Relaxed surfaces of AsTlAl2S2 (P-4m2)

Miller indices refer to the conventional cell with roughly a = 3.8 Å, c = 9.2 Å. A slab's termination, or an adsorbate's site, needn't be the most stable one. Unless it was free, the lattice is the bulk crystal's, which may come from another functional.

A (100) slab (16 Al, 8 As, 16 S and 8 Tl atoms), relaxed in r2SCAN+rVV10 with the first 18 atoms held:
48
Lattice="3.7913 0 0 0 19.1806 0 0 0 29.5652" pbc="T T F"
S 1.896 2.792 12.887
S 1.896 6.798 12.887
Al 0 8.117 12.887
S 1.896 12.382 12.887
S 1.896 16.389 12.887
Al 0 17.707 12.887
As 0 0 14.783
Al 1.896 1.473 14.783
Tl 0 4.795 14.783
As 0 9.59 14.783
Al 1.896 11.064 14.783
Tl 0 14.385 14.783
S 1.896 2.792 16.678
S 1.896 6.798 16.678
Al 0 8.117 16.678
S 1.896 12.382 16.678
S 1.896 16.389 16.678
Al 0 17.707 16.678
As 0 9.78 6.844
Tl 0 4.25 7.515
Al 1.896 10.822 7.807
S 1.896 16.756 8.431
S 1.896 6.883 8.739
Al 0 8.209 8.737
Al 0 17.651 9.203
S 1.896 2.999 9.297
S 1.896 12.429 9.364
As 0 9.472 10.897
Tl 0 14.231 10.888
As 0 0.05 10.951
Al 1.896 1.573 10.983
Tl 0 4.909 10.983
Al 1.896 10.956 11.103
Al 1.896 1.365 18.462
As 0 9.641 18.614
Al 1.896 11.163 18.582
Tl 0 14.5 18.583
Tl 0 4.641 18.677
As 0 19.062 18.668
S 1.896 2.838 20.201
S 1.896 12.589 20.268
Al 0 8.06 20.362
S 1.896 16.473 20.826
Al 0 17.799 20.829
S 1.896 7.166 21.134
Al 1.896 1.232 21.759
Tl 0 13.841 22.05
As 0 0.19 22.722

A (100) slab (24 Al, 12 As, 24 S and 12 Tl atoms), relaxed in r2SCAN+rVV10 with the first 18 atoms held:
72
Lattice="3.7913 0 0 0 19.1806 0 0 0 37.1479" pbc="T T F"
S 1.896 2.792 16.678
S 1.896 6.798 16.678
Al 0 8.117 16.678
S 1.896 12.382 16.678
S 1.896 16.389 16.678
Al 0 17.707 16.678
As 0 0 18.574
Al 1.896 1.473 18.574
Tl 0 4.795 18.574
As 0 9.59 18.574
Al 1.896 11.064 18.574
Tl 0 14.385 18.574
S 1.896 2.792 20.47
S 1.896 6.798 20.47
Al 0 8.117 20.47
S 1.896 12.382 20.47
S 1.896 16.389 20.47
Al 0 17.707 20.47
As 0 9.858 6.829
Tl 0 4.328 7.525
Al 1.896 10.88 7.816
S 1.896 16.936 8.37
S 1.896 6.948 8.715
Al 0 8.276 8.711
Al 0 17.822 9.149
S 1.896 3.145 9.359
S 1.896 12.461 9.398
As 0 0.198 10.92
As 0 9.504 10.886
Tl 0 14.262 10.888
Al 1.896 1.704 11.037
Tl 0 5.012 10.993
Al 1.896 10.983 11.138
S 1.896 16.482 12.656
Al 0 8.119 12.848
Al 0 17.778 12.78
S 1.896 6.829 12.924
S 1.896 2.837 13.006
S 1.896 12.377 12.955
Tl 0 14.415 14.738
Al 1.896 1.461 14.817
Tl 0 4.815 14.757
As 0 9.582 14.766
Al 1.896 11.045 14.827
As 0 19.157 14.753
Al 1.896 1.454 22.321
Al 1.896 11.051 22.331
Tl 0 4.825 22.41
As 0 9.567 22.395
Tl 0 14.405 22.391
As 0 19.173 22.382
S 1.896 12.427 24.142
S 1.896 2.786 24.193
S 1.896 16.419 24.224
Al 0 17.709 24.299
Al 0 8.188 24.368
S 1.896 6.892 24.492
Al 1.896 1.393 26.01
Al 1.896 11.294 26.111
As 0 9.788 26.228
Tl 0 14.603 26.155
Tl 0 4.672 26.259
As 0 19.095 26.262
S 1.896 2.87 27.75
S 1.896 12.736 27.789
Al 0 8.232 27.999
S 1.896 16.539 28.433
Al 0 17.867 28.437
S 1.896 7.345 28.778
Al 1.896 1.289 29.332
Tl 0 13.918 29.623
As 0 0.268 30.319
